Relaxed structures from a DFT study of the reaction GaCl(g) → GaCl* (adsorption of a growth species) on clean InP(001)-2×4 with mixed dimers

They can include metastable forms and reference structures, such as a clean host or a free molecule. Learned potentials proposed many of the starting structures, and made any amorphous part.

A slab (ClGaH24In50P50), relaxed in r2SCAN+rVV10 with the first 56 atoms held:
126
Lattice="16.6476 0 0 0 16.6476 0 0 0 25" pbc="T T F"
H 0.994 0 6
H 3.168 0 6
H 7.33 0 6
H 9.317 0 6
H 11.492 0 6
H 15.654 0 6
H 3.168 4.162 6
H 5.155 4.162 6
H 7.33 4.162 6
H 11.492 4.162 6
H 13.479 4.162 6
H 15.654 4.162 6
H 0.994 8.324 6
H 3.168 8.324 6
H 7.33 8.324 6
H 9.317 8.324 6
H 11.492 8.324 6
H 15.654 8.324 6
H 3.168 12.486 6
H 5.155 12.486 6
H 7.33 12.486 6
H 11.492 12.486 6
H 13.479 12.486 6
H 15.654 12.486 6
P 2.081 0 6.929
P 6.243 0 6.929
P 10.405 0 6.929
P 14.567 0 6.929
P 2.081 4.162 6.929
P 6.243 4.162 6.929
P 10.405 4.162 6.929
P 14.567 4.162 6.929
P 2.081 8.324 6.929
P 6.243 8.324 6.929
P 10.405 8.324 6.929
P 14.567 8.324 6.929
P 2.081 12.486 6.929
P 6.243 12.486 6.929
P 10.405 12.486 6.929
P 14.567 12.486 6.929
In 2.081 2.081 8.4
In 6.243 2.081 8.4
In 10.405 2.081 8.4
In 14.567 2.081 8.4
In 2.081 6.243 8.4
In 6.243 6.243 8.4
In 10.405 6.243 8.4
In 14.567 6.243 8.4
In 2.081 10.405 8.4
In 6.243 10.405 8.4
In 10.405 10.405 8.4
In 14.567 10.405 8.4
In 2.081 14.567 8.4
In 6.243 14.567 8.4
In 10.405 14.567 8.4
In 14.567 14.567 8.4
P 4.175 2.082 9.845
P 12.513 2.064 9.845
P 8.342 6.201 9.84
P 4.176 10.407 9.84
P 8.342 14.525 9.837
P 0.019 2.112 9.924
P 8.341 2.16 9.875
P 0.02 6.169 9.935
P 4.173 6.24 9.852
P 12.519 6.249 9.864
P 12.519 10.384 9.855
P 0.018 10.455 9.915
P 8.343 10.468 9.877
P 0.021 14.531 9.942
P 4.172 14.579 9.861
P 12.515 14.573 9.862
In 8.37 0.001 11.242
In 4.219 0.021 11.298
In 12.637 0.009 11.309
In 12.506 4.142 11.326
In 4.205 4.155 11.347
In 0.046 8.316 11.335
In 4.274 8.33 11.261
In 8.381 8.313 11.253
In 12.655 8.324 11.314
In 4.204 12.478 11.328
In 12.507 12.469 11.327
In 0.045 0.008 11.417
In 8.388 4.212 11.422
In 8.41 12.527 11.403
In 0.087 4.125 11.526
In 0.084 12.483 11.504
P 6.308 8.242 12.741
P 10.51 8.249 12.672
P 6.309 16.587 12.713
P 10.485 16.58 12.658
P 2.198 8.406 12.829
P 6.304 12.544 12.841
P 2.175 0.067 12.924
P 14.547 4.094 12.948
P 6.289 4.243 12.867
P 10.456 4.212 12.879
P 14.56 12.421 12.947
P 10.458 12.527 12.89
P 14.621 0.052 12.989
P 2.212 4.094 12.982
P 14.679 8.358 13.029
P 2.198 12.437 12.998
In 3.202 14.604 13.932
In 13.562 14.571 13.941
In 13.562 6.224 13.997
In 3.423 2.06 14.141
In 13.336 2.06 14.139
In 2.957 6.277 14.126
In 6.516 10.358 14.15
In 6.454 2.038 14.172
In 10.302 1.999 14.162
In 10.291 10.31 14.166
In 3.437 10.398 14.157
In 13.352 10.391 14.16
In 10.741 14.631 14.442
In 5.835 6.285 14.491
In 10.698 6.298 14.459
In 6.014 14.609 14.456
Ga 0.352 8.909 14.794
In 8.266 7.396 15.466
In 8.373 15.778 15.476
Cl 0.844 6.605 15.661
P 8.383 1.666 15.822
P 8.388 9.949 15.828

A slab (ClGaH24In50P50), relaxed in r2SCAN+rVV10 with the first 56 atoms held:
126
Lattice="16.6476 0 0 0 16.6476 0 0 0 25" pbc="T T F"
H 0.994 0 6
H 3.168 0 6
H 7.33 0 6
H 9.317 0 6
H 11.492 0 6
H 15.654 0 6
H 3.168 4.162 6
H 5.155 4.162 6
H 7.33 4.162 6
H 11.492 4.162 6
H 13.479 4.162 6
H 15.654 4.162 6
H 0.994 8.324 6
H 3.168 8.324 6
H 7.33 8.324 6
H 9.317 8.324 6
H 11.492 8.324 6
H 15.654 8.324 6
H 3.168 12.486 6
H 5.155 12.486 6
H 7.33 12.486 6
H 11.492 12.486 6
H 13.479 12.486 6
H 15.654 12.486 6
P 2.081 0 6.929
P 6.243 0 6.929
P 10.405 0 6.929
P 14.567 0 6.929
P 2.081 4.162 6.929
P 6.243 4.162 6.929
P 10.405 4.162 6.929
P 14.567 4.162 6.929
P 2.081 8.324 6.929
P 6.243 8.324 6.929
P 10.405 8.324 6.929
P 14.567 8.324 6.929
P 2.081 12.486 6.929
P 6.243 12.486 6.929
P 10.405 12.486 6.929
P 14.567 12.486 6.929
In 2.081 2.081 8.4
In 6.243 2.081 8.4
In 10.405 2.081 8.4
In 14.567 2.081 8.4
In 2.081 6.243 8.4
In 6.243 6.243 8.4
In 10.405 6.243 8.4
In 14.567 6.243 8.4
In 2.081 10.405 8.4
In 6.243 10.405 8.4
In 10.405 10.405 8.4
In 14.567 10.405 8.4
In 2.081 14.567 8.4
In 6.243 14.567 8.4
In 10.405 14.567 8.4
In 14.567 14.567 8.4
P 4.174 2.064 9.846
P 12.512 2.079 9.844
P 8.344 6.201 9.84
P 12.511 10.406 9.84
P 8.342 14.525 9.837
P 0.026 2.112 9.925
P 8.346 2.16 9.876
P 0.024 6.172 9.936
P 4.169 6.239 9.862
P 12.514 6.245 9.853
P 4.167 10.385 9.855
P 0.026 10.455 9.915
P 8.345 10.467 9.878
P 0.024 14.531 9.942
P 4.173 14.564 9.863
P 12.516 14.589 9.861
In 8.382 0.001 11.242
In 4.226 0.002 11.303
In 12.643 0.026 11.306
In 4.214 4.137 11.334
In 12.516 4.156 11.338
In 0.046 8.319 11.337
In 4.209 8.317 11.305
In 8.372 8.312 11.255
In 12.588 8.333 11.269
In 4.21 12.464 11.338
In 12.512 12.484 11.318
In 0.052 0.008 11.418
In 8.433 4.212 11.421
In 8.408 12.528 11.402
In 0.092 4.125 11.526
In 0.096 12.483 11.505
P 6.293 8.243 12.724
P 10.496 8.247 12.693
P 6.319 16.573 12.712
P 10.495 16.593 12.66
P 6.317 4.21 12.836
P 6.312 12.525 12.849
P 2.183 0.052 12.929
P 14.555 4.095 12.92
P 10.483 4.244 12.908
P 14.604 8.416 12.9
P 14.566 12.442 12.938
P 10.464 12.546 12.881
P 14.63 0.067 12.985
P 2.22 4.092 13.006
P 2.131 8.354 12.964
P 2.204 12.419 13.01
In 3.216 14.588 13.942
In 13.574 14.589 13.934
In 3.222 6.238 13.999
In 3.447 2.039 14.138
In 13.362 2.082 14.141
In 13.829 6.253 14.13
In 13.334 10.431 14.144
In 6.477 2.023 14.168
In 10.325 2.015 14.165
In 6.495 10.333 14.171
In 10.277 10.335 14.151
In 3.43 10.366 14.164
In 10.758 14.643 14.441
In 6.084 6.262 14.471
In 10.946 6.315 14.481
In 6.033 14.595 14.457
Ga 16.501 8.839 14.819
In 8.505 7.397 15.466
In 8.389 15.777 15.476
Cl 15.979 6.519 15.636
P 8.4 1.666 15.822
P 8.4 9.949 15.829

A slab (ClGaH24In50P50), relaxed in r2SCAN+rVV10 with the first 56 atoms held:
126
Lattice="16.6476 0 0 0 16.6476 0 0 0 25" pbc="T T F"
H 0.994 0 6
H 3.168 0 6
H 7.33 0 6
H 9.317 0 6
H 11.492 0 6
H 15.654 0 6
H 3.168 4.162 6
H 5.155 4.162 6
H 7.33 4.162 6
H 11.492 4.162 6
H 13.479 4.162 6
H 15.654 4.162 6
H 0.994 8.324 6
H 3.168 8.324 6
H 7.33 8.324 6
H 9.317 8.324 6
H 11.492 8.324 6
H 15.654 8.324 6
H 3.168 12.486 6
H 5.155 12.486 6
H 7.33 12.486 6
H 11.492 12.486 6
H 13.479 12.486 6
H 15.654 12.486 6
P 2.081 0 6.929
P 6.243 0 6.929
P 10.405 0 6.929
P 14.567 0 6.929
P 2.081 4.162 6.929
P 6.243 4.162 6.929
P 10.405 4.162 6.929
P 14.567 4.162 6.929
P 2.081 8.324 6.929
P 6.243 8.324 6.929
P 10.405 8.324 6.929
P 14.567 8.324 6.929
P 2.081 12.486 6.929
P 6.243 12.486 6.929
P 10.405 12.486 6.929
P 14.567 12.486 6.929
In 2.081 2.081 8.4
In 6.243 2.081 8.4
In 10.405 2.081 8.4
In 14.567 2.081 8.4
In 2.081 6.243 8.4
In 6.243 6.243 8.4
In 10.405 6.243 8.4
In 14.567 6.243 8.4
In 2.081 10.405 8.4
In 6.243 10.405 8.4
In 10.405 10.405 8.4
In 14.567 10.405 8.4
In 2.081 14.567 8.4
In 6.243 14.567 8.4
In 10.405 14.567 8.4
In 14.567 14.567 8.4
P 4.174 2.068 9.846
P 12.512 2.052 9.845
P 8.342 6.199 9.837
P 12.512 10.378 9.841
P 8.343 14.525 9.838
P 0.025 2.116 9.924
P 8.345 2.139 9.875
P 0.024 6.204 9.942
P 4.173 6.248 9.862
P 12.516 6.25 9.862
P 0.026 10.419 9.914
P 4.168 10.398 9.856
P 8.345 10.478 9.877
P 0.025 14.566 9.935
P 4.169 14.577 9.864
P 12.516 14.581 9.856
In 8.377 8.319 11.242
In 4.222 0.012 11.312
In 12.647 -0.001 11.323
In 4.216 4.142 11.331
In 12.51 4.136 11.313
In 4.219 8.33 11.306
In 12.647 8.328 11.309
In 4.207 12.48 11.336
In 12.463 12.47 11.291
In 8.392 16.635 11.262
In 0.054 0.031 11.446
In 8.414 4.197 11.399
In 0.051 8.32 11.422
In 0.098 12.486 11.418
In 8.416 12.534 11.41
In 0.095 4.147 11.5
P 6.313 8.248 12.715
P 10.495 8.263 12.664
P 6.316 16.567 12.715
P 10.507 16.564 12.683
P 6.318 4.199 12.841
P 6.303 12.536 12.849
P 2.192 0.064 12.939
P 14.563 4.092 12.936
P 10.465 4.211 12.876
P 2.176 8.381 12.933
P 14.552 12.393 12.863
P 10.474 12.562 12.909
P 14.619 0.058 12.966
P 2.211 4.097 13.004
P 14.632 8.364 12.988
P 2.16 12.446 13.041
In 13.572 6.231 13.935
In 3.212 6.262 13.937
In 3.221 14.615 13.995
In 3.458 2.05 14.15
In 13.364 2.052 14.134
In 10.26 10.335 14.142
In 3.424 10.368 14.149
In 13.813 14.554 14.128
In 6.504 2.009 14.173
In 10.338 2 14.167
In 6.468 10.343 14.166
In 13.337 10.354 14.155
In 10.754 6.3 14.437
In 6.026 6.259 14.451
In 6.08 14.601 14.475
In 10.936 14.639 14.479
Ga 16.399 11.916 14.826
In 8.382 7.433 15.474
In 8.503 15.735 15.464
Cl 15.917 14.208 15.683
P 8.422 1.635 15.822
P 8.378 9.975 15.829

A slab (ClGaH24In50P50), relaxed in r2SCAN+rVV10 with the first 56 atoms held:
126
Lattice="16.6476 0 0 0 16.6476 0 0 0 25" pbc="T T F"
H 0.994 0 6
H 3.168 0 6
H 7.33 0 6
H 9.317 0 6
H 11.492 0 6
H 15.654 0 6
H 3.168 4.162 6
H 5.155 4.162 6
H 7.33 4.162 6
H 11.492 4.162 6
H 13.479 4.162 6
H 15.654 4.162 6
H 0.994 8.324 6
H 3.168 8.324 6
H 7.33 8.324 6
H 9.317 8.324 6
H 11.492 8.324 6
H 15.654 8.324 6
H 3.168 12.486 6
H 5.155 12.486 6
H 7.33 12.486 6
H 11.492 12.486 6
H 13.479 12.486 6
H 15.654 12.486 6
P 2.081 0 6.929
P 6.243 0 6.929
P 10.405 0 6.929
P 14.567 0 6.929
P 2.081 4.162 6.929
P 6.243 4.162 6.929
P 10.405 4.162 6.929
P 14.567 4.162 6.929
P 2.081 8.324 6.929
P 6.243 8.324 6.929
P 10.405 8.324 6.929
P 14.567 8.324 6.929
P 2.081 12.486 6.929
P 6.243 12.486 6.929
P 10.405 12.486 6.929
P 14.567 12.486 6.929
In 2.081 2.081 8.4
In 6.243 2.081 8.4
In 10.405 2.081 8.4
In 14.567 2.081 8.4
In 2.081 6.243 8.4
In 6.243 6.243 8.4
In 10.405 6.243 8.4
In 14.567 6.243 8.4
In 2.081 10.405 8.4
In 6.243 10.405 8.4
In 10.405 10.405 8.4
In 14.567 10.405 8.4
In 2.081 14.567 8.4
In 6.243 14.567 8.4
In 10.405 14.567 8.4
In 14.567 14.567 8.4
P 4.167 2.021 9.834
P 12.513 2.115 9.849
P 12.522 14.641 9.84
P 0.017 2.113 9.925
P 8.343 2.143 9.866
P 0.018 6.175 9.923
P 4.17 6.225 9.858
P 8.345 6.236 9.854
P 12.508 6.278 9.864
P 0.023 10.437 9.914
P 4.178 10.372 9.863
P 12.518 10.41 9.856
P 8.341 10.471 9.874
P 4.179 14.53 9.87
P 8.34 14.483 9.855
P 0.028 14.56 9.921
In 8.378 16.625 11.228
In 12.653 0.062 11.306
In 4.164 4.1 11.295
In 12.47 4.189 11.345
In 4.253 8.296 11.311
In 12.592 8.346 11.325
In 8.371 8.354 11.296
In 12.532 12.539 11.272
In 4.228 16.616 11.306
In 0.054 0.018 11.426
In 8.402 4.209 11.38
In 0.035 8.302 11.353
In 4.28 12.442 11.367
In 0.14 12.501 11.433
In 0.037 4.137 11.51
In 8.423 12.483 11.455
P 10.497 16.642 12.636
P 10.475 8.404 12.74
P 6.321 16.504 12.71
P 6.275 4.102 12.766
P 6.315 8.184 12.771
P 10.529 12.579 12.845
P 2.187 0.029 12.93
P 10.416 4.277 12.916
P 2.135 8.311 12.869
P 14.651 8.3 12.945
P 14.636 12.549 12.86
P 14.632 0.093 12.99
P 2.164 4.053 12.979
P 14.512 4.141 12.97
P 6.345 12.403 12.95
P 2.2 12.464 12.971
In 3.16 6.21 13.912
In 13.65 10.442 13.912
In 13.473 6.258 14.035
In 3.235 10.344 14.021
In 3.252 14.592 13.981
In 13.559 14.627 13.963
In 3.433 2.025 14.126
In 13.319 2.086 14.139
In 6.462 1.955 14.158
In 10.278 2.033 14.169
In 6.091 10.201 14.339
In 10.866 10.458 14.274
In 5.952 6.087 14.397
In 10.598 6.43 14.444
In 10.73 14.666 14.39
In 6.081 14.53 14.476
In 8.403 15.757 15.511
In 8.127 7.314 15.603
P 8.369 1.663 15.838
Ga 9.106 10.742 16.141
P 7.226 9.524 16.54
Cl 9.232 12.603 17.323

A slab (ClGaH24In50P50), relaxed in r2SCAN+rVV10 with the first 56 atoms held:
126
Lattice="16.6476 0 0 0 16.6476 0 0 0 25" pbc="T T F"
H 0.994 0 6
H 3.168 0 6
H 7.33 0 6
H 9.317 0 6
H 11.492 0 6
H 15.654 0 6
H 3.168 4.162 6
H 5.155 4.162 6
H 7.33 4.162 6
H 11.492 4.162 6
H 13.479 4.162 6
H 15.654 4.162 6
H 0.994 8.324 6
H 3.168 8.324 6
H 7.33 8.324 6
H 9.317 8.324 6
H 11.492 8.324 6
H 15.654 8.324 6
H 3.168 12.486 6
H 5.155 12.486 6
H 7.33 12.486 6
H 11.492 12.486 6
H 13.479 12.486 6
H 15.654 12.486 6
P 2.081 0 6.929
P 6.243 0 6.929
P 10.405 0 6.929
P 14.567 0 6.929
P 2.081 4.162 6.929
P 6.243 4.162 6.929
P 10.405 4.162 6.929
P 14.567 4.162 6.929
P 2.081 8.324 6.929
P 6.243 8.324 6.929
P 10.405 8.324 6.929
P 14.567 8.324 6.929
P 2.081 12.486 6.929
P 6.243 12.486 6.929
P 10.405 12.486 6.929
P 14.567 12.486 6.929
In 2.081 2.081 8.4
In 6.243 2.081 8.4
In 10.405 2.081 8.4
In 14.567 2.081 8.4
In 2.081 6.243 8.4
In 6.243 6.243 8.4
In 10.405 6.243 8.4
In 14.567 6.243 8.4
In 2.081 10.405 8.4
In 6.243 10.405 8.4
In 10.405 10.405 8.4
In 14.567 10.405 8.4
In 2.081 14.567 8.4
In 6.243 14.567 8.4
In 10.405 14.567 8.4
In 14.567 14.567 8.4
P 4.172 2.055 9.845
P 12.513 2.077 9.849
P 8.343 6.205 9.84
P 4.173 10.399 9.842
P 12.516 10.403 9.848
P 8.341 14.515 9.837
P 0.021 2.109 9.924
P 8.344 2.149 9.871
P 0.02 6.182 9.932
P 4.173 6.227 9.85
P 12.52 6.273 9.875
P 0.021 10.457 9.921
P 8.344 10.471 9.875
P 0.021 14.527 9.943
P 4.173 14.563 9.853
P 12.513 14.583 9.862
In 8.375 16.637 11.24
In 12.637 0.017 11.309
In 4.207 4.129 11.323
In 12.504 4.159 11.328
In 0.035 8.325 11.349
In 4.281 8.321 11.258
In 8.373 8.322 11.255
In 12.652 8.362 11.323
In 4.213 12.47 11.338
In 12.508 12.479 11.33
In 4.22 16.638 11.3
In 0.047 0.003 11.417
In 8.411 4.205 11.402
In 8.39 12.522 11.416
In 0.08 4.134 11.506
In 0.083 12.483 11.521
P 6.309 8.245 12.733
P 10.501 8.276 12.68
P 6.312 16.566 12.709
P 10.488 16.587 12.661
P 6.305 4.195 12.834
P 2.201 8.338 12.842
P 2.177 0.04 12.926
P 10.456 4.226 12.892
P 14.552 12.423 12.948
P 6.296 12.507 12.851
P 10.453 12.547 12.887
P 14.624 0.059 12.987
P 2.2 4.076 12.995
P 14.556 4.103 12.951
P 14.673 8.395 13.032
P 2.213 12.431 12.979
In 3.228 6.218 13.948
In 13.571 14.574 13.939
In 13.574 6.25 13.965
In 3.208 14.577 13.955
In 3.437 2.022 14.125
In 13.336 2.063 14.136
In 10.18 10.345 14.15
In 6.464 2.008 14.171
In 10.298 2.003 14.164
In 6.245 10.328 14.232
In 13.32 10.416 14.205
In 3.225 10.362 14.269
In 6.048 6.247 14.448
In 6.028 14.576 14.441
In 10.738 6.322 14.457
In 10.755 14.641 14.452
Ga 0.401 7.907 14.874
In 8.362 7.467 15.498
In 8.373 15.761 15.479
P 8.384 1.656 15.829
P 8.282 9.997 15.821
Cl 1.068 10.074 15.822

A slab (ClGaH24In50P50), relaxed in r2SCAN+rVV10 with the first 56 atoms held:
126
Lattice="16.6476 0 0 0 16.6476 0 0 0 25" pbc="T T F"
H 0.994 0 6
H 3.168 0 6
H 7.33 0 6
H 9.317 0 6
H 11.492 0 6
H 15.654 0 6
H 3.168 4.162 6
H 5.155 4.162 6
H 7.33 4.162 6
H 11.492 4.162 6
H 13.479 4.162 6
H 15.654 4.162 6
H 0.994 8.324 6
H 3.168 8.324 6
H 7.33 8.324 6
H 9.317 8.324 6
H 11.492 8.324 6
H 15.654 8.324 6
H 3.168 12.486 6
H 5.155 12.486 6
H 7.33 12.486 6
H 11.492 12.486 6
H 13.479 12.486 6
H 15.654 12.486 6
P 2.081 0 6.929
P 6.243 0 6.929
P 10.405 0 6.929
P 14.567 0 6.929
P 2.081 4.162 6.929
P 6.243 4.162 6.929
P 10.405 4.162 6.929
P 14.567 4.162 6.929
P 2.081 8.324 6.929
P 6.243 8.324 6.929
P 10.405 8.324 6.929
P 14.567 8.324 6.929
P 2.081 12.486 6.929
P 6.243 12.486 6.929
P 10.405 12.486 6.929
P 14.567 12.486 6.929
In 2.081 2.081 8.4
In 6.243 2.081 8.4
In 10.405 2.081 8.4
In 14.567 2.081 8.4
In 2.081 6.243 8.4
In 6.243 6.243 8.4
In 10.405 6.243 8.4
In 14.567 6.243 8.4
In 2.081 10.405 8.4
In 6.243 10.405 8.4
In 10.405 10.405 8.4
In 14.567 10.405 8.4
In 2.081 14.567 8.4
In 6.243 14.567 8.4
In 10.405 14.567 8.4
In 14.567 14.567 8.4
P 4.17 2.062 9.848
P 12.514 2.056 9.843
P 8.342 6.194 9.838
P 4.173 10.39 9.85
P 12.514 10.394 9.845
P 8.342 14.531 9.837
P 0.023 2.093 9.921
P 8.343 2.145 9.874
P 0.024 6.229 9.932
P 4.169 6.235 9.874
P 12.516 6.265 9.856
P 0.024 10.442 9.924
P 8.343 10.472 9.871
P 0.025 14.532 9.943
P 4.175 14.576 9.862
P 12.514 14.58 9.852
In 8.375 8.316 11.241
In 4.222 0.008 11.316
In 12.638 0.002 11.315
In 4.202 4.124 11.343
In 12.456 4.148 11.288
In 4.221 8.328 11.307
In 12.641 8.343 11.307
In 4.219 12.474 11.33
In 12.512 12.48 11.314
In 8.395 16.643 11.26
In 0.101 4.154 11.434
In 8.415 4.197 11.406
In 0.05 8.345 11.423
In 8.413 12.531 11.398
In 0.063 16.643 11.439
In 0.099 12.476 11.5
P 6.315 8.251 12.718
P 10.491 8.254 12.658
P 6.32 16.585 12.722
P 10.505 16.581 12.673
P 6.319 12.546 12.842
P 2.191 0.059 12.941
P 14.545 4.14 12.882
P 6.306 4.211 12.854
P 10.465 4.188 12.893
P 2.176 8.387 12.933
P 14.566 12.429 12.935
P 10.465 12.529 12.875
P 14.62 0.044 12.959
P 2.16 4.082 13.043
P 14.627 8.396 12.987
P 2.215 12.432 13.005
In 3.184 6.266 13.949
In 13.589 14.575 13.945
In 13.535 6.295 13.955
In 3.231 14.594 13.951
In 3.444 10.379 14.132
In 13.344 10.409 14.128
In 3.469 2.021 14.205
In 6.604 2.027 14.159
In 10.527 1.98 14.225
In 10.312 10.32 14.161
In 6.475 10.355 14.166
In 13.546 2.064 14.269
In 10.703 6.288 14.424
In 10.775 14.614 14.435
In 6.005 6.274 14.463
In 6.056 14.608 14.471
Ga 16.344 4.531 14.922
In 8.359 7.452 15.487
In 8.435 15.776 15.483
P 8.502 1.664 15.824
P 8.393 9.99 15.827
Cl 15.684 2.367 15.853

A slab (ClGaH24In50P50), relaxed in r2SCAN+rVV10 with the first 56 atoms held:
126
Lattice="16.6476 0 0 0 16.6476 0 0 0 25" pbc="T T F"
H 0.994 0 6
H 3.168 0 6
H 7.33 0 6
H 9.317 0 6
H 11.492 0 6
H 15.654 0 6
H 3.168 4.162 6
H 5.155 4.162 6
H 7.33 4.162 6
H 11.492 4.162 6
H 13.479 4.162 6
H 15.654 4.162 6
H 0.994 8.324 6
H 3.168 8.324 6
H 7.33 8.324 6
H 9.317 8.324 6
H 11.492 8.324 6
H 15.654 8.324 6
H 3.168 12.486 6
H 5.155 12.486 6
H 7.33 12.486 6
H 11.492 12.486 6
H 13.479 12.486 6
H 15.654 12.486 6
P 2.081 0 6.929
P 6.243 0 6.929
P 10.405 0 6.929
P 14.567 0 6.929
P 2.081 4.162 6.929
P 6.243 4.162 6.929
P 10.405 4.162 6.929
P 14.567 4.162 6.929
P 2.081 8.324 6.929
P 6.243 8.324 6.929
P 10.405 8.324 6.929
P 14.567 8.324 6.929
P 2.081 12.486 6.929
P 6.243 12.486 6.929
P 10.405 12.486 6.929
P 14.567 12.486 6.929
In 2.081 2.081 8.4
In 6.243 2.081 8.4
In 10.405 2.081 8.4
In 14.567 2.081 8.4
In 2.081 6.243 8.4
In 6.243 6.243 8.4
In 10.405 6.243 8.4
In 14.567 6.243 8.4
In 2.081 10.405 8.4
In 6.243 10.405 8.4
In 10.405 10.405 8.4
In 14.567 10.405 8.4
In 2.081 14.567 8.4
In 6.243 14.567 8.4
In 10.405 14.567 8.4
In 14.567 14.567 8.4
P 4.168 2.024 9.837
P 8.345 6.229 9.849
P 12.521 14.636 9.843
P 0.017 2.115 9.926
P 8.344 2.141 9.868
P 12.511 2.111 9.855
P 0.019 6.176 9.923
P 4.17 6.226 9.857
P 12.508 6.276 9.863
P 0.024 10.437 9.914
P 4.177 10.375 9.859
P 12.518 10.406 9.855
P 8.341 10.472 9.871
P 4.179 14.531 9.87
P 8.34 14.487 9.853
P 0.029 14.56 9.922
In 8.379 16.624 11.232
In 12.645 0.054 11.312
In 4.166 4.104 11.298
In 12.47 4.19 11.348
In 4.246 8.301 11.306
In 8.374 8.348 11.283
In 12.599 8.343 11.326
In 12.532 12.532 11.275
In 4.227 16.616 11.305
In 0.052 0.018 11.424
In 8.407 4.208 11.382
In 0.035 8.303 11.358
In 4.275 12.441 11.366
In 0.142 12.501 11.435
In 8.418 12.486 11.448
In 0.035 4.14 11.511
P 10.473 8.408 12.725
P 6.321 16.511 12.713
P 10.491 16.634 12.656
P 6.28 4.112 12.77
P 6.315 8.198 12.753
P 10.521 12.586 12.841
P 2.185 0.032 12.93
P 10.416 4.288 12.921
P 2.138 8.323 12.871
P 14.653 8.304 12.947
P 6.345 12.407 12.942
P 14.638 12.538 12.858
P 14.63 0.094 12.991
P 2.165 4.057 12.981
P 14.512 4.147 12.973
P 2.203 12.452 12.975
In 3.153 6.219 13.909
In 13.63 10.438 13.927
In 13.469 6.267 14.038
In 3.272 10.342 14.039
In 3.24 14.586 13.97
In 13.576 14.617 13.956
In 3.431 2.027 14.126
In 13.324 2.09 14.138
In 6.456 1.965 14.159
In 10.289 2.044 14.171
In 6.15 10.207 14.338
In 10.831 10.473 14.256
In 5.949 6.119 14.373
In 10.591 6.453 14.447
In 10.751 14.658 14.404
In 6.064 14.531 14.465
In 8.393 15.767 15.49
In 8.113 7.312 15.642
P 8.372 1.659 15.828
Ga 9.353 10.337 16.366
P 7.219 9.552 16.562
Cl 10.299 10.718 18.296

A slab (ClGaH24In50P50), relaxed in r2SCAN+rVV10 with the first 56 atoms held:
126
Lattice="16.6476 0 0 0 16.6476 0 0 0 25" pbc="T T F"
H 0.994 0 6
H 3.168 0 6
H 7.33 0 6
H 9.317 0 6
H 11.492 0 6
H 15.654 0 6
H 3.168 4.162 6
H 5.155 4.162 6
H 7.33 4.162 6
H 11.492 4.162 6
H 13.479 4.162 6
H 15.654 4.162 6
H 0.994 8.324 6
H 3.168 8.324 6
H 7.33 8.324 6
H 9.317 8.324 6
H 11.492 8.324 6
H 15.654 8.324 6
H 3.168 12.486 6
H 5.155 12.486 6
H 7.33 12.486 6
H 11.492 12.486 6
H 13.479 12.486 6
H 15.654 12.486 6
P 2.081 0 6.929
P 6.243 0 6.929
P 10.405 0 6.929
P 14.567 0 6.929
P 2.081 4.162 6.929
P 6.243 4.162 6.929
P 10.405 4.162 6.929
P 14.567 4.162 6.929
P 2.081 8.324 6.929
P 6.243 8.324 6.929
P 10.405 8.324 6.929
P 14.567 8.324 6.929
P 2.081 12.486 6.929
P 6.243 12.486 6.929
P 10.405 12.486 6.929
P 14.567 12.486 6.929
In 2.081 2.081 8.4
In 6.243 2.081 8.4
In 10.405 2.081 8.4
In 14.567 2.081 8.4
In 2.081 6.243 8.4
In 6.243 6.243 8.4
In 10.405 6.243 8.4
In 14.567 6.243 8.4
In 2.081 10.405 8.4
In 6.243 10.405 8.4
In 10.405 10.405 8.4
In 14.567 10.405 8.4
In 2.081 14.567 8.4
In 6.243 14.567 8.4
In 10.405 14.567 8.4
In 14.567 14.567 8.4
P 4.172 2.055 9.841
P 12.511 2.079 9.843
P 8.341 6.213 9.84
P 12.505 6.252 9.846
P 12.508 10.385 9.847
P 8.34 14.526 9.833
P 0.018 2.103 9.911
P 8.339 2.166 9.882
P 4.184 6.243 9.854
P 4.191 10.358 9.864
P 8.34 10.444 9.894
P 0.021 10.473 9.907
P 0.024 14.535 9.943
P 4.171 14.557 9.857
P 12.519 14.591 9.854
P 0.022 6.207 9.952
In 8.373 0.001 11.244
In 12.64 0.023 11.302
In 4.165 4.142 11.306
In 12.518 4.167 11.32
In 4.275 8.289 11.338
In 8.391 8.291 11.292
In 12.657 8.309 11.296
In 4.203 12.451 11.325
In 12.537 12.482 11.299
In 4.218 16.641 11.297
In 0.043 0.01 11.415
In 8.388 4.233 11.411
In 0.062 8.379 11.385
In 8.407 12.522 11.392
In 0.055 4.116 11.495
In 0.102 12.486 11.504
P 10.519 8.318 12.709
P 6.308 16.568 12.709
P 10.49 16.609 12.654
P 6.27 4.187 12.844
P 2.209 8.392 12.838
P 6.305 12.537 12.823
P 10.481 12.619 12.828
P 2.175 0.042 12.922
P 2.182 4.086 12.948
P 14.531 4.109 12.919
P 10.457 4.207 12.869
P 6.366 8.191 12.879
P 14.617 8.358 12.909
P 14.575 12.443 12.937
P 14.623 0.058 12.986
P 2.209 12.425 13.007
In 3.215 14.585 13.945
In 13.572 14.579 13.946
In 3.387 2.052 14.112
In 13.357 2.08 14.116
In 5.211 6.193 14.107
In 13.48 10.362 14.121
In 6.405 1.995 14.197
In 10.328 2.004 14.186
In 3.362 10.345 14.165
In 6.429 10.392 14.206
In 10.473 10.477 14.171
In 11.175 6.252 14.268
In 14.101 6.233 14.372
In 2.283 6.272 14.356
In 10.758 14.67 14.437
In 6.029 14.588 14.451
In 8.927 7.743 15.295
Ga 16.5 6.867 15.416
In 8.379 15.774 15.475
P 8.371 1.667 15.819
P 8.456 10.188 15.787
Cl 16.579 8.961 16.183
